Relaxed surfaces of LiH2BO4 (P21/c)

Miller indices refer to the conventional cell with roughly a = 7.0 Å, b = 7.9 Å, c = 5.1 Å, beta = 98.0°. A slab's termination, or an adsorbate's site, needn't be the most stable one. Unless it was free, the lattice is the bulk crystal's, which may come from another functional.

A (100) slab (8 B, 16 H, 8 Li and 32 O atoms), relaxed in r2SCAN+rVV10:
64
Lattice="4.9866 0 0 0 7.7755 0 0 0 26.3763" pbc="T T F"
H 2.188 1.035 7.046
H 4.681 2.853 7.046
O 3.84 5.07 7.287
H 3.004 5.572 7.286
H 0.511 6.092 7.286
O 1.347 6.594 7.287
O 2.124 0.989 8.002
O 4.617 2.898 8.002
B 3.983 4.178 8.371
B 1.49 7.485 8.371
O 2.67 3.905 9.028
O 0.177 7.758 9.028
Li 3.702 1.336 9.124
Li 1.208 2.551 9.124
O 4.861 4.846 9.394
O 2.367 6.817 9.394
O 0.477 0.956 10.105
O 2.97 2.932 10.105
Li 1.625 5.247 10.406
Li 4.118 6.417 10.406
O 2.659 0.015 10.474
O 0.165 3.873 10.474
B 1.339 0.26 11.127
B 3.833 3.627 11.127
O 3.209 4.874 11.507
O 0.716 6.789 11.507
H 2.332 1.72 12.119
H 4.826 2.167 12.119
O 1.509 1.202 12.198
O 4.003 2.686 12.198
H 3.065 4.931 12.474
H 0.571 6.733 12.474
H 1.182 1.043 13.903
H 3.675 2.845 13.903
O 2.737 5.09 14.178
O 0.244 6.573 14.178
H 1.914 5.608 14.258
H 4.407 6.055 14.258
O 1.037 0.986 14.87
O 3.531 2.902 14.87
B 2.907 4.148 15.249
B 0.414 7.515 15.249
O 1.588 3.903 15.902
O 4.081 7.76 15.902
Li 2.622 1.359 15.97
Li 0.129 2.529 15.97
O 3.77 4.844 16.271
O 1.277 6.819 16.271
O 4.372 0.959 16.982
O 1.879 2.929 16.982
O 1.576 0.017 17.349
O 4.069 3.871 17.349
Li 0.545 5.224 17.252
Li 3.038 6.439 17.252
B 0.264 0.29 18.006
B 2.757 3.598 18.006
O 2.123 4.877 18.374
O 4.616 6.786 18.374
O 0.406 1.182 19.089
H 1.242 1.684 19.091
H 3.736 2.204 19.091
O 2.9 2.706 19.089
H 2.059 4.923 19.33
H 4.552 6.741 19.33

A (010) slab (8 B, 16 H, 8 Li and 32 O atoms), relaxed in r2SCAN+rVV10:
64
Lattice="4.9866 0 0 -1.0778 6.8704 0 0 0 29.1547" pbc="T T F"
H 3.558 4.772 6.64
O 3.859 4.46 7.495
Li 2.699 0.575 7.684
H 4.055 2.783 7.703
O -0.137 6.57 7.739
O 4.083 1.815 7.83
B 4.042 5.53 8.426
O 1.148 0.807 8.704
O 2.682 6.13 8.705
B -0.179 1.413 8.995
O 4.001 0.336 9.7
H -0.228 4.152 9.74
O -0.348 5.124 9.678
O 0.02 2.453 9.974
Li 1.243 6.134 10.141
H 0.845 2.338 10.48
H 3.401 2.363 10.926
Li 3.711 6.187 11.255
O 2.574 2.427 11.444
H 2.265 4.111 11.598
O 2.127 5.082 11.649
O 1.549 0.328 11.666
B 2.406 1.35 12.373
O 3.726 0.697 12.624
O 0.172 6.113 12.63
B 1.493 5.465 12.892
O 1.776 1.72 13.62
O 2.35 6.486 13.591
H 1.631 2.687 13.677
O 1.315 4.394 13.831
Li 0.192 0.635 13.991
H 0.494 4.481 14.351
H 2.987 4.481 14.804
Li 2.685 0.635 15.164
O 3.808 4.394 15.324
O 4.269 1.72 15.534
H 4.125 2.687 15.478
O -0.143 6.486 15.564
B 3.986 5.465 16.263
O 1.233 0.697 16.531
O 2.665 6.113 16.524
B -0.087 1.35 16.782
O 4.042 0.328 17.488
O -0.366 5.082 17.506
H -0.228 4.111 17.557
O 0.08 2.427 17.711
Li 1.217 6.187 17.9
H 0.907 2.363 18.228
H 3.339 2.338 18.675
Li 3.736 6.134 19.014
O 2.513 2.453 19.181
H 2.265 4.152 19.415
O 1.507 0.336 19.455
O 2.146 5.124 19.477
B 2.314 1.413 20.16
O 3.641 0.807 20.451
O 0.189 6.13 20.45
B 1.548 5.53 20.729
O 1.59 1.815 21.324
O 2.356 6.57 21.416
Li 0.205 0.575 21.47
H 1.561 2.783 21.451
O 1.366 4.46 21.66
H 1.065 4.772 22.515

A (011) slab (12 B, 24 H, 12 Li and 48 O atoms), relaxed in r2SCAN+rVV10:
96
Lattice="6.9544 0 0 0.7728 9.2047 0 0 0 26.3858" pbc="T T F"
H 4.85 8.992 7.046
Li 6.058 3.34 7.625
O 7.207 4.921 7.795
O 5.644 1.396 7.856
O 6.185 5.994 7.894
O 4.549 9.149 7.946
H 2.791 9.18 8.048
Li 0.669 7.531 8.081
O 1.828 9.119 8.165
B 4.81 0.56 8.747
O 6.726 1.908 8.731
H 3.818 4.165 8.794
O 4.801 4.22 8.783
H 4.439 7.418 8.871
O 2.111 3.996 8.968
B 5.283 5.576 9.004
B 1.065 4.954 9.07
B 0.606 0.747 9.239
O 4.229 6.53 9.204
O 6.42 8.608 9.229
H 1.869 3.121 9.318
O 1.514 6.318 9.295
H 2.492 6.374 9.293
H 3.349 1.334 9.92
O 4.329 1.301 9.886
O 1.632 1.361 10.042
Li 5.59 2.973 10.136
O 7.439 9.16 10.146
O 7.104 4.534 10.185
O 6.085 5.604 10.281
Li 7.208 7.235 10.687
H 1.409 1.373 10.991
H 4.02 6.414 11.179
Li 5.154 0.65 11.562
O 6.297 2.274 11.94
O 5.675 7.927 12.05
O 5.28 3.343 12.069
Li 6.821 4.911 12.106
O 3.787 6.459 12.124
O 1.078 6.602 12.335
H 2.056 6.562 12.29
B 4.812 7.072 12.92
O 1.241 1.339 12.953
H 2.97 1.516 12.983
O 3.949 1.561 13.008
H 3.602 4.749 13.025
O 6.687 8.493 12.971
B 0.213 2.316 13.172
B 4.423 2.911 13.213
H 1.034 0.477 13.36
O 0.687 3.665 13.378
H 1.666 3.711 13.403
O 3.395 3.888 13.433
O 5.676 5.938 13.415
B 7.551 7.359 13.466
O 4.331 7.83 14.05
H 3.353 7.87 14.096
Li 4.769 0.316 14.28
O 6.31 1.884 14.317
O 6.689 6.504 14.336
O 1.622 7.972 14.262
O 5.293 2.953 14.445
Li 6.437 4.577 14.824
H 1.389 8.018 15.207
H 3.227 3.854 15.394
Li 5.156 7.196 15.698
O 6.278 8.828 16.105
O 4.487 0.693 16.201
Li 6.001 2.254 16.249
O 4.924 5.272 16.24
O 3.004 3.866 16.343
H 1.287 3.893 16.465
O 7.261 3.926 16.5
H 2.767 2.106 17.068
B 4.03 4.48 17.147
H 2.917 8.058 17.092
O 3.894 8.114 17.091
O 5.943 5.824 17.156
O 1.18 7.901 17.182
B 3.571 0.273 17.316
O 2.525 1.231 17.417
B 7.08 8.856 17.382
H 0.97 7.013 17.514
O 6.789 1.006 17.603
H 0.818 1.062 17.592
B 6.781 4.666 17.639
O 4.865 3.318 17.655
O 3.581 5.312 18.221
H 2.618 5.251 18.338
Li 4.74 6.9 18.304
O 0.86 5.283 18.44
O 5.947 3.83 18.53
O 6.179 8.437 18.492
O 4.384 0.306 18.591
Li 5.532 1.887 18.761
H 0.559 5.439 19.339

A (111) slab (16 B, 32 H, 16 Li and 64 O atoms), relaxed in r2SCAN+rVV10:
128
Lattice="9.164 0 0 3.2999 8.6276 0 0 0 29.7264" pbc="T T F"
H 4.503 8.306 7.075
O 0.656 0.019 7.786
H 1.769 4.164 8.238
Li 3.88 2.601 8.402
O 2.766 0.911 8.464
H 2.974 7.12 8.483
O 4.589 5.21 8.57
O 2.532 3.95 8.778
O 2.46 6.352 8.783
B 1.429 0.45 8.906
O 5.193 3.922 8.998
B 3.221 5.216 9.149
H 9.11 1.77 9.275
Li 6.168 6.379 9.365
O 3.471 1.292 9.715
O 0.764 1.49 9.693
O 4.919 7.869 9.779
O 7.577 7.625 9.934
H 8.45 7.419 10.317
Li 2.248 2.814 10.423
H 10.584 6.7 10.366
B 5.327 3.964 10.504
B 3.644 0.078 10.619
O 3.332 5.236 10.644
O 5.982 2.771 10.917
O 5.995 5.2 10.868
O 5.558 8.315 11.037
O 3.936 3.954 11.072
O 9.982 6.926 11.103
H 5.368 2.059 11.175
H 6.821 5.03 11.367
Li 4.556 6.621 11.47
Li 0.547 0.946 11.581
H 7.472 2.531 11.683
O 4.335 0.588 11.776
O 10.37 3.581 11.921
H 8.932 5.493 11.899
O 12.024 7.876 11.905
O 8.305 2.354 12.179
O 8.324 4.783 12.181
O 1.816 2.3 12.347
B 10.654 7.404 12.274
H 5.831 0.077 12.538
H 3.727 0.82 12.5
B 9.003 3.567 12.529
Li 2.939 4.73 12.628
O 9.945 8.432 13.007
O 10.839 6.203 13.169
O 3.458 8.34 13.179
O 4.341 6.105 13.336
Li 8.052 1.186 13.733
B 2.003 2.352 13.845
H 7.28 5.087 13.761
H 5.171 5.834 13.781
O 9.196 3.622 14.023
B 3.638 7.134 14.069
O 2.685 1.137 14.187
O 2.701 3.568 14.191
O 9.802 2.339 14.448
O 11.435 6.67 14.443
H 2.075 0.432 14.474
O 6.671 5.311 14.49
H 3.525 3.39 14.693
Li 10.453 4.982 14.831
Li 9.703 7.941 14.895
H 4.168 0.905 15.034
O 4.321 7.611 15.237
O 7.055 1.956 15.279
H 5.618 3.863 15.252
O 8.721 6.253 15.284
O 4.991 0.727 15.535
O 5.008 3.158 15.54
O 7.661 0.673 15.703
B 7.354 5.789 15.658
B 5.689 1.943 15.881
H 5.821 7.089 15.946
Li 8.805 3.109 15.993
H 3.712 7.835 15.966
O 6.651 6.818 16.39
O 7.534 4.583 16.548
O 9.317 6.72 16.557
O 10.211 4.491 16.719
Li 8.053 8.193 17.098
B 7.853 0.728 17.197
H 3.966 3.475 17.226
H 1.862 4.218 17.188
O 5.876 1.996 17.379
O 8.552 1.941 17.547
B 9.502 5.519 17.453
O 11.832 8.14 17.546
O 6.486 0.715 17.805
O 8.133 5.046 17.822
H 11.225 7.43 17.827
H 9.385 1.764 18.043
O 3.357 3.708 17.95
Li 7.146 3.349 18.146
Li 6.436 6.301 18.257
H 4.171 7.892 18.36
H 2.324 2.236 18.551
O 10.174 5.997 18.623
O 3.756 0.341 18.655
O 5.434 4.608 18.689
O 1.711 1.525 18.809
O 4.997 7.723 18.859
B 4.049 4.217 19.107
O 7.661 7.686 19.082
B 2.365 0.331 19.223
Li 5.445 1.482 19.303
H 2.543 5.504 19.41
H 9.572 6.223 19.36
O 3.415 5.298 19.793
O 6.073 5.054 19.947
O 6.929 2.805 20.033
O 4.221 3.003 20.011
Li 4.825 6.544 20.361
H 7.747 2.525 20.451
B 7.771 7.706 20.578
O 2.499 0.373 20.728
B 6.263 3.845 20.82
O 5.161 0.345 20.948
O 8.532 6.571 20.943
H 8.018 5.802 21.243
O 6.404 7.713 21.157
Li 3.813 1.694 21.325
O 4.926 3.384 21.262
H 5.924 0.131 21.488
O 7.037 4.276 21.94
H 6.489 4.616 22.651
